Relaxed surfaces of Al2F3H3 (R32)

Miller indices refer to the conventional cell with roughly a = 4.7 Å, c = 12.1 Å. A slab's termination, or an adsorbate's site, needn't be the most stable one. Unless it was free, the lattice is the bulk crystal's, which may come from another functional.

A (10-11) slab (12 Al, 18 F and 18 H atoms), relaxed in r2SCAN:
48
Lattice="4.705 0 0 0 8.5668 0 0 0 25.5132" pbc="T T F"
H 2.803 1.34 6.524
H 0.568 6.156 6.72
F 3.107 7.366 7.503
Al 2.595 0.447 7.771
Al 4.49 6.025 8.063
F 3.263 4.823 8.305
F 1.003 0.204 8.425
H 2.001 2.719 8.887
F 0.925 5.057 9.098
F 3.439 0.648 9.279
H 4.415 6.964 9.383
Al 2.322 4.061 9.725
Al 0.142 8.379 10.079
H 3.802 3.405 10.447
H 1.571 7.679 10.559
F 2.829 5.603 10.718
F 0.602 1.358 10.772
H 1.431 3.656 11.172
H 3.859 7.87 11.356
Al 0.069 2.837 11.714
Al 2.44 6.967 11.833
F 3.35 1.86 12.303
F 0.986 6.074 12.39
H 4.303 4.08 12.757
H 2.023 8.363 12.757
F 0.986 2.086 13.124
F 3.35 6.3 13.21
Al 2.44 1.192 13.68
Al 0.069 5.323 13.799
H 3.859 0.29 14.158
H 1.431 4.504 14.341
F 0.602 6.802 14.741
F 2.829 2.556 14.795
H 1.571 0.481 14.954
H 3.802 4.755 15.066
Al 0.142 8.347 15.434
Al 2.322 4.099 15.788
H 4.415 1.195 16.13
F 3.439 7.511 16.234
F 0.925 3.103 16.415
H 2.001 5.441 16.626
F 1.003 7.956 17.088
F 3.263 3.336 17.208
Al 4.49 2.135 17.451
Al 2.595 7.712 17.742
F 3.107 0.794 18.01
H 0.568 2.003 18.794
H 2.803 6.819 18.989

A (10-11) slab (6 Al, 9 F and 9 H atoms), relaxed in r2SCAN with the first 10 atoms held:
24
Lattice="4.705 0 0 -2.3525 4.2834 0 0 0 25.1605" pbc="T T F"
H -0.962 3.316 10.472
F 0.51 1.292 10.824
H 1.391 3.552 11.177
Al 0 2.743 11.771
F 3.274 1.798 12.338
H -0.429 4.08 12.757
F 0.921 2.078 13.175
Al 2.353 1.133 13.742
H 3.743 0.324 14.336
F 2.862 2.584 14.689
H 2.732 2.241 6.802
F 0.507 3.779 6.973
Al 2.47 0.958 7.642
F 0.896 0.609 8.366
H 1.954 2.779 9.055
F 3.287 0.825 9.242
Al 2.362 4.15 9.743
H 1.392 0.63 15.177
Al 2.359 4.053 15.522
F 0.938 3.095 16.243
H 4.048 1.024 16.649
F -1.471 3.47 17.108
Al -0.147 2.365 17.383
H 0.438 2.286 18.83

A (10-10) slab (16 Al, 24 F and 24 H atoms), relaxed in r2SCAN:
64
Lattice="4.705 0 0 0 12.1871 0 0 0 24.0421" pbc="T T F"
F 1.766 11.286 6.102
H 2.8 5.794 6.174
F 0.661 8.218 7.308
H 4.308 1.946 7.36
F 0.86 4.15 7.408
Al 2.223 5.2 7.487
H 3.83 10.126 7.527
Al 2.416 10.912 7.55
F 3.252 4.119 8.365
F 2.812 0.113 8.51
Al 4.667 2.916 8.552
Al 0.047 9.059 8.625
H 1.384 10.209 8.572
H 1.792 6.161 8.726
F 3.264 8.083 8.891
H 1.444 2.135 9.018
H 3.751 2.084 9.805
F 0.468 4.098 9.917
F 0.914 8.109 9.876
H 4.272 10.122 9.933
Al 2.365 1.144 9.988
Al 2.357 7.059 10.08
F 0.949 12.182 10.179
H 3.734 6.089 10.269
F 3.286 12.151 11.022
H 1.412 6.062 11.074
Al 4.7 5.12 11.323
Al 0.017 11.096 11.288
H 1.918 1.997 11.417
F 2.89 8.126 11.404
F 3.252 4.083 11.596
H 1.394 10.136 11.653
F 0.899 4.041 12.447
H 3.747 10.175 12.389
H 4.271 6.128 12.625
F 0.538 12.186 12.638
Al 2.347 3.005 12.719
Al 2.37 9.216 12.755
H 3.764 2.063 12.968
F 0.933 8.161 13.021
H 1.381 2.036 13.773
F 3.302 8.13 13.863
Al 0.004 1.066 13.962
F 2.82 4.027 14.125
Al 0.013 6.981 14.054
H 1.92 10.189 14.109
F 3.267 0.016 14.166
H 1.398 6.041 14.237
H 3.796 5.99 15.025
F 0.911 0.042 15.151
H 4.144 1.964 15.316
Al 2.399 11.253 15.417
Al 2.315 5.209 15.49
F 0.46 8.012 15.532
H 3.736 10.102 15.471
F 0.9 4.006 15.677
Al 0.064 9.4 16.493
H 1.478 10.186 16.515
Al 4.575 2.924 16.556
F 3.213 3.975 16.634
H 1.956 6.179 16.682
F 3.014 12.094 16.734
H 0.447 2.33 17.868
F 4.118 9.026 17.94

A (01-15) slab (20 Al, 30 F and 30 H atoms), relaxed in r2SCAN:
80
Lattice="4.705 0 0 0 15.8268 0 0 0 24.3787" pbc="T T F"
H 2.462 4.516 6.203
H 4.583 12.303 6.288
F 2.971 15.621 6.913
Al 2.415 5.243 7.563
Al 4.566 13.116 7.606
F 3.377 6.693 7.709
F 0.816 14.521 7.75
H 4.166 2.231 7.93
F 0.895 5.988 7.977
H 1.883 9.744 8.018
F 3.058 13.549 8.302
Al 2.344 15.338 8.448
H 1.382 0.831 8.802
Al 4.662 7.29 8.941
H 3.844 8.688 8.93
F 0.465 12.274 9.02
F 2.82 4.524 9.064
H 3.711 0.084 9.299
Al 4.607 1.594 9.318
H 1.425 7.832 9.416
Al 2.272 9.47 9.533
F 0.877 3.133 9.807
F 3.225 10.955 9.882
H 1.856 14.565 10.064
H 4.151 6.387 10.175
F 3.22 2.323 10.342
F 0.851 10.184 10.391
Al 2.271 3.76 10.707
Al 4.644 11.715 10.697
H 3.687 13.114 10.95
F 0.478 1.003 11.022
H 1.336 5.179 11.006
F 2.777 8.79 11.152
H 1.319 12.488 11.334
H 3.671 4.509 11.39
Al 2.276 13.915 11.559
Al 4.662 5.839 11.79
F 3.216 15.42 11.938
F 0.846 7.395 11.986
H 1.774 3.128 12.189
H 4.175 11.042 12.189
F 3.216 6.663 12.441
F 0.846 14.688 12.393
Al 4.662 0.417 12.589
Al 2.276 8.168 12.82
H 3.671 1.747 12.989
H 1.319 9.595 13.044
F 2.777 13.293 13.227
H 1.336 1.077 13.373
F 0.478 5.253 13.356
H 3.687 8.969 13.429
Al 2.271 2.496 13.671
Al 4.644 10.368 13.682
F 3.22 3.934 14.036
F 0.851 11.899 13.988
H 4.151 15.696 14.204
H 1.856 7.518 14.315
F 3.225 11.128 14.497
F 0.877 3.124 14.572
Al 2.272 12.613 14.846
H 1.425 14.251 14.963
Al 4.607 4.662 15.06
H 3.711 6.172 15.08
F 2.82 1.732 15.314
F 0.465 9.81 15.358
H 3.844 13.395 15.448
Al 4.662 14.793 15.438
H 1.382 5.425 15.576
Al 2.344 6.745 15.931
F 3.058 8.534 16.076
F 0.895 0.268 16.402
H 4.166 4.025 16.449
H 1.883 12.339 16.361
F 0.816 7.562 16.629
F 3.377 15.39 16.67
Al 2.415 1.013 16.815
Al 4.566 8.967 16.773
F 2.971 6.462 17.466
H 4.583 9.78 18.091
H 2.462 1.74 18.175

A (0001) slab (12 Al, 18 F and 18 H atoms), relaxed in r2SCAN:
48
Lattice="4.705 0 0 0 8.1493 0 0 0 26.1071" pbc="T T F"
H 2.414 6.816 6.552
H 0.308 1.778 6.78
H 4.154 4.25 6.977
Al 4.639 2.95 7.777
Al 2.396 6.823 8.093
F 1 3.899 8.908
F 0.882 7.089 8.898
F 3.303 8.032 8.945
F 3.266 2.897 8.972
F 2.918 5.466 9.032
F 0.585 1.477 9.158
Al 0.043 0.12 10.085
Al 2.371 4.015 10.051
H 3.764 4.359 10.998
H 1.405 5.098 10.998
H 4.321 6.814 10.962
H 1.437 0.263 11.068
H 3.749 1.072 11.068
H 1.929 2.714 11.052
Al 0.014 5.427 11.949
Al 2.362 1.364 12.006
F 3.276 5.673 13.006
F 0.928 6.553 13.03
F 2.889 0 13.054
F 0.928 1.596 13.078
F 3.276 2.476 13.101
F 0.507 4.075 13.054
Al 2.362 6.786 14.101
Al 0.014 2.722 14.158
H 3.749 7.077 15.039
H 1.437 7.886 15.039
H 4.321 1.336 15.145
H 1.405 3.051 15.109
H 3.764 3.791 15.109
H 1.929 5.435 15.055
Al 0.043 8.03 16.022
Al 2.371 4.135 16.056
F 0.585 6.673 16.949
F 2.918 2.683 17.075
F 3.266 5.252 17.136
F 3.303 0.117 17.162
F 0.882 1.06 17.21
F 1 4.25 17.199
Al 2.396 1.326 18.014
Al 4.639 5.2 18.33
H 4.154 3.899 19.13
H 0.308 6.372 19.327
H 2.414 1.334 19.555
